Relaxed structures from a DFT study of randomly placed Al vacancies in CuAl (C2/m); 12.0 per 100 lattice sites, or 24% of the Al sites

They can include metastable forms, forms that only their symmetry keeps from distorting, and reference structures, such as a clean host or a free molecule. Many lattices were held, and may come from another functional. Learned potentials proposed many of the starting structures, and made any amorphous part.

A periodic cell (76 Al and 100 Cu atoms), relaxed in PBEsol with the lattice free:
176
Lattice="9.4678 -5.9317 -4.4703 -3.9063 -12.2012 4.5683 -10.7398 -2.3974 -10.3419" pbc="T T T"
Al -1.234 -8.386 -12.917
Al -3.038 -10.393 -12.585
Al -4.477 -6.557 -12.146
Al -3.433 -14.436 -11.87
Cu -2.999 -8.349 -11.268
Cu -2.587 -12.322 -11.127
Cu -7.327 -7.952 -11.03
Cu -7.089 -3.825 -10.522
Al -0.587 -8.375 -10.381
Cu -4.916 -16.441 -10.268
Cu 1.098 -10.414 -10.103
Cu -5.047 -8.31 -10.056
Al -9.639 -4.319 -10.073
Cu -4.804 -12.574 -9.956
Al -3.648 -10.406 -9.862
Cu -0.468 -12.526 -9.795
Al -6.29 -5.996 -9.697
Al -6.487 -10.5 -9.574
Al 1.945 -8.125 -9.563
Al -3.562 -6.339 -9.643
Al -9.127 -9.112 -9.514
Al -6.246 -18.366 -9.411
Cu -8.733 -6.524 -9.33
Cu -3.412 -14.764 -9.205
Cu -8.61 -14.507 -9.158
Al -6.081 -14.51 -9.236
Cu -1.203 -6.294 -8.956
Cu -1.15 -10.358 -8.941
Al -3.308 -17.917 -8.714
Cu -2.687 -8.408 -8.739
Cu -2.737 -12.379 -8.591
Cu -6.974 -8.131 -8.556
Cu -1.066 -14.495 -8.196
Cu -7.323 -12.51 -8.177
Cu -4.55 -4.591 -8.188
Cu -7.827 -4.18 -8.155
Al -9.833 -16.47 -8.106
Cu -7.151 -16.456 -7.997
Al -0.47 -8.274 -7.674
Al -2.019 -4.141 -7.681
Al -4.811 -8.671 -7.616
Al -5.032 -11.976 -7.455
Al 1.548 -10.089 -7.5
Al -4.625 -16.062 -7.378
Al -9.982 -5.212 -7.417
Al -0.611 -12.247 -7.339
Al 3.126 -7.373 -7.244
Al -8.814 -7.744 -7.132
Cu -5.502 -18.437 -6.997
Cu -6.951 -10.319 -7.04
Al -2.68 -10.307 -6.968
Al -9.344 -11.088 -6.936
Al -2.997 -6.685 -6.89
Al -6.41 -5.832 -6.87
Cu -6.325 -14.269 -6.775
Al -8.891 -14.064 -6.778
Al -2.97 -14.012 -6.744
Cu -6.063 -3.256 -6.681
Cu -0.529 -6.063 -6.581
Cu -12.02 -10.716 -6.478
Cu 5.467 -8.059 -6.436
Al -1.683 -16.393 -6.209
Cu -10.796 -8.711 -6.17
Cu -3.205 -18.306 -5.992
Cu -8.608 -16.507 -6.027
Cu -10.918 -12.92 -6.01
Cu 1.407 -12.127 -6.016
Cu -6.539 -8.174 -6.033
Cu 1.075 -4.278 -6.012
Cu -0.308 -14.274 -5.852
Cu -0.316 -10.222 -5.887
Cu 1.133 -8.038 -5.862
Al -3.935 -4.316 -5.828
Al 2.237 -14.388 -5.669
Cu -6.182 -16.519 -5.575
Cu -4.768 -9.995 -5.609
Cu -8.546 -9.266 -5.194
Al -1.364 -8.144 -5.062
Cu -4.853 -6.718 -5.061
Al 4.927 -6.018 -5.058
Al -1.201 -4.073 -5.053
Al -3.898 -12.326 -4.997
Cu -0.615 -18.335 -4.892
Cu 0.806 -16.253 -4.855
Cu -4.768 -14.644 -4.904
Cu -12.445 -14.356 -4.881
Al 4.953 -10.144 -4.937
Cu 3.499 -8.082 -4.829
Al 2.214 -6.036 -4.772
Cu -8.699 -12.467 -4.681
Al 2.068 -10.019 -4.668
Al -7.453 -14.648 -4.594
Al -0.997 -12.283 -4.551
Cu -10.519 -10.814 -4.601
Cu 3.455 -12.087 -4.483
Cu -6.83 -10.895 -4.544
Cu -2.508 -10.306 -4.487
Cu -6.092 -4.537 -4.534
Cu -4.695 -2.338 -4.524
Cu -9.889 -14.632 -4.376
Al -7.689 -6.752 -4.358
Cu -2.581 -6.078 -4.384
Cu -2.308 -14.476 -4.283
Cu -0.083 -6.087 -4.184
Al -3.425 -16.763 -3.997
Al 1.862 -18.275 -3.946
Cu 5.798 -8.119 -3.863
Cu -6.194 -8.7 -3.669
Cu 5.949 -11.954 -3.596
Cu 7.085 -5.965 -3.592
Cu 1.231 -11.97 -3.525
Cu -3.64 -8.256 -3.512
Cu 7.488 -10.052 -3.419
Cu 0.996 -3.973 -3.435
Cu 0.097 -14.279 -3.329
Al -5.936 -12.904 -3.325
Cu -4.651 -10.772 -3.305
Cu -0.383 -9.9 -3.325
Cu 1.264 -7.975 -3.322
Al -1.944 -2.193 -3.302
Al -0.874 -16.662 -3.068
Al -3.949 -4.342 -3.139
Cu -10.725 -12.778 -2.96
Al -8.754 -10.303 -2.966
Al 3.731 -4.51 -2.915
Al 2.472 -14.005 -2.773
Cu -2.836 -12.417 -2.741
Al -1.387 -7.423 -2.551
Al -5.697 -6.486 -2.572
Cu -4.17 -14.626 -2.53
Cu -1.413 -4.631 -2.507
Cu 1.582 -16.27 -2.199
Al -8.436 -13.304 -2.236
Al 5.367 -9.762 -2.041
Al 5.06 -6.866 -1.961
Cu -6.73 -10.983 -1.863
Al -2.591 -10.078 -1.946
Al 1.192 -5.852 -1.891
Cu 3.191 -18.199 -1.766
Al 4.336 -15.811 -1.76
Al -0.383 -11.974 -1.78
Al 1.59 -9.934 -1.84
Al -1.783 -14.297 -1.655
Al 4.507 -12.402 -1.689
Cu -4.896 -9.182 -1.589
Cu -3.448 -6.251 -1.641
Cu 2.403 -3.264 -1.345
Cu -6.304 -14.147 -1.188
Cu 2.105 -12.148 -1.215
Cu 2.776 -7.895 -1.223
Al -4.658 -11.915 -0.969
Cu 0.276 -7.98 -0.872
Cu -0.436 -16.155 -0.694
Cu 0.088 -3.972 -0.631
Al -1.556 -2.166 -0.639
Al 0.789 -14.038 -0.472
Cu 3.592 -10.306 -0.413
Cu -2.378 -8.124 -0.381
Cu -0.803 -10.073 -0.29
Cu 3.33 -14.027 -0.186
Al -1.164 -5.993 -0.19
Cu -3.817 -14.147 -0.14
Cu -2.208 -12.142 -0.145
Cu 1.955 -16.064 0.345
Al -4.717 -8.081 0.432
Cu -6.132 -10.263 0.474
Cu -3.479 -10.168 0.573
Cu 1.492 -9.493 0.778
Al -1.542 -14.19 1.087
Al -0.594 -8.31 1.499
Al -3.975 -12.387 1.652
Al -0.205 -11.368 1.657
Cu -3.027 -8.252 2.112
Cu -1.873 -12.622 2.966
Al -2.519 -10.325 3.343
Cu -4.155 -12.066 4.053

A periodic cell (76 Al and 100 Cu atoms), relaxed in PBEsol with the lattice free:
176
Lattice="8.7085 7.6717 5.8194 7.3187 0.2895 -10.399 -7.7442 10.4458 -5.6716" pbc="T T T"
Al -0.657 10.76 -14.004
Cu 0.573 8.713 -13.233
Al 2.136 10.864 -12.691
Al 2.848 13.498 -12.745
Al 2.78 8.121 -12.397
Cu -1.399 9.587 -11.984
Cu 4.044 6.195 -11.769
Cu 5.415 8.375 -11.746
Cu -0.123 11.82 -11.64
Cu 4.308 11.95 -11.614
Cu 5.206 3.909 -11.245
Al 5.981 15.465 -11.125
Al 0.139 7.374 -11.041
Al 6.298 6.186 -10.792
Cu 1.186 9.637 -10.786
Cu 6.024 10.436 -10.628
Al 6.561 1.906 -10.507
Cu 3.649 9.792 -10.478
Cu 7.591 8.358 -10.436
Cu 2.114 12.111 -10.441
Al 3.589 14.121 -10.247
Cu 7.566 4.242 -10.01
Cu -2.414 11.293 -9.969
Cu 2.608 7.542 -9.947
Cu -0.914 9.242 -9.604
Cu 4.256 5.588 -9.42
Cu 5.966 13.73 -9.362
Cu 5.317 8.051 -9.289
Cu 7.77 12.054 -9.336
Cu 0.034 11.42 -9.23
Cu 4.342 11.83 -9.089
Cu 5.494 3.365 -8.785
Al -4.578 10.89 -8.658
Al 2.017 5.384 -8.487
Al 6.888 9.909 -8.468
Al 2.125 10.399 -8.456
Al 6.904 15.926 -8.465
Al 0.582 7.733 -8.32
Al 0.897 13.483 -8.313
Al 6.362 5.694 -8.13
Al 8.215 7.701 -8.096
Al 7.926 2.81 -8.021
Al -2.488 9.056 -7.842
Al 8.668 13.835 -7.751
Al 9.211 5.253 -7.7
Al 3.565 7.43 -7.656
Al 4.353 14.403 -7.654
Al -1.46 11.907 -7.409
Al 6.128 12.316 -7.358
Al 4.564 9.911 -7.296
Al 4.927 17.406 -7.27
Al 10.734 7.624 -7.229
Al 9.097 10.982 -7.19
Al 4.078 4.539 -7.132
Cu -0.092 9.8 -7.136
Cu 6.105 8.05 -6.889
Al 11.7 11.915 -6.9
Al 5.321 1.609 -6.75
Cu 0.249 5.706 -6.829
Cu 3.533 12.023 -6.739
Cu 11.535 5.288 -6.592
Cu -4.674 9.508 -6.633
Cu 6.309 3.884 -6.352
Cu -3.742 11.819 -6.393
Cu 2.221 14.066 -6.393
Cu 0.944 11.903 -6.253
Cu 6.523 14.745 -6.307
Cu 1.873 3.951 -6.188
Cu 7.56 6.23 -6.086
Cu 11.027 9.724 -5.984
Cu 6.935 10.349 -5.955
Al -3.539 7.472 -5.899
Cu 12.666 7.551 -5.8
Cu 7.985 12.686 -5.761
Cu 2.736 6.133 -5.674
Cu 8.735 8.528 -5.711
Al 2.326 9.88 -5.704
Al -0.141 7.794 -5.638
Cu -2.296 9.679 -5.457
Al 2.733 16.389 -5.515
Cu 4.115 8.047 -5.357
Al 8.539 3.816 -5.292
Cu -1.735 5.873 -5.253
Cu 3.979 2.971 -5.219
Al -0.014 13.942 -5.16
Cu 4.338 14.416 -5.2
Cu 9.805 6.144 -5.146
Cu 10.435 13.016 -5.133
Cu -1.313 11.875 -4.95
Al 5.235 5.71 -4.911
Cu -5.878 11.248 -4.852
Cu 4.706 10.282 -4.695
Al 5.801 12.528 -4.652
Al 5.391 16.628 -4.652
Cu 14.689 7.183 -4.605
Cu 0.144 9.946 -4.559
Cu 9.255 10.755 -4.616
Cu 0.702 5.596 -4.359
Al 6.547 8.186 -4.443
Cu 3.159 12.252 -4.362
Cu -4.472 9.174 -4.169
Cu 1.869 8.026 -4.071
Cu 6.384 3.128 -3.953
Al 10.681 8.35 -4.029
Cu 11.784 11.007 -3.958
Al 1.698 2.917 -3.932
Cu -3.698 5.751 -3.852
Cu -3.59 11.624 -3.949
Cu 2.255 14.417 -3.918
Cu 12.148 6.069 -3.836
Cu 7.591 5.531 -3.733
Al -2.207 7.88 -3.67
Cu 6.661 14.721 -3.724
Cu 6.976 10.702 -3.473
Cu 8.451 13.05 -3.474
Cu 13.145 8.765 -3.438
Cu 0.704 12.096 -3.42
Al 2.869 5.886 -3.104
Cu 2.542 10.269 -3.076
Al -1.526 4.759 -2.986
Al 4.311 8.417 -2.896
Cu 8.401 8.612 -2.858
Cu -1.844 10.296 -2.904
Cu -1.915 13.322 -2.877
Al 4.184 2.839 -2.807
Al 9.992 5.462 -2.793
Al 4.469 14.183 -2.769
Al 2.499 16.472 -2.668
Cu -0.347 2.374 -2.451
Al 0.189 7.06 -2.483
Al 4.7 11.242 -2.411
Al 0.522 14.381 -2.347
Al 5.698 4.862 -2.235
Al 9.019 10.97 -2.189
Cu 0.79 4.586 -2.059
Cu 6.435 7.191 -2.139
Al 0.358 9.771 -2.084
Al 6.688 12.94 -1.815
Al 11.532 9.752 -1.747
Cu 10.246 7.588 -1.635
Cu 2.218 8.211 -1.581
Cu 0.918 0.275 -1.433
Al 2.192 12.21 -1.382
Cu 8.166 5.278 -1.268
Al 6.616 9.575 -1.259
Al 1.812 2.499 -1.188
Cu 3.406 4.417 -1.123
Cu 4.181 6.745 -1.089
Al -0.608 12.271 -1.131
Cu 2.812 14.655 -1.135
Cu 4.094 9.625 -0.637
Cu 4.489 12.891 -0.564
Al 8.025 7.5 -0.27
Cu 9.471 9.452 -0.255
Al 1.718 5.915 -0.161
Cu 6.169 5.646 0.01
Cu 0.825 14.113 0.164
Al 1.818 9.97 0.321
Al 1.894 16.482 0.323
Al 5.017 3.392 0.433
Cu 11.708 8.24 0.355
Al 8.169 11.42 0.398
Cu 2.83 7.812 0.801
Al 5.345 7.882 0.837
Al 5.512 11.152 0.848
Cu 2.598 3.295 1.007
Cu 3.886 5.584 1.208
Cu 7.299 9.314 1.255
Cu 2.965 12.044 1.253
Cu 3.066 14.608 1.323
Cu 8.305 5.764 1.457
Cu 9.532 8.066 1.786
Cu 3.812 9.717 1.946
Al 6.072 5.399 2.386
Al 7.574 7.413 3.256
Al 5.914 9.439 3.366
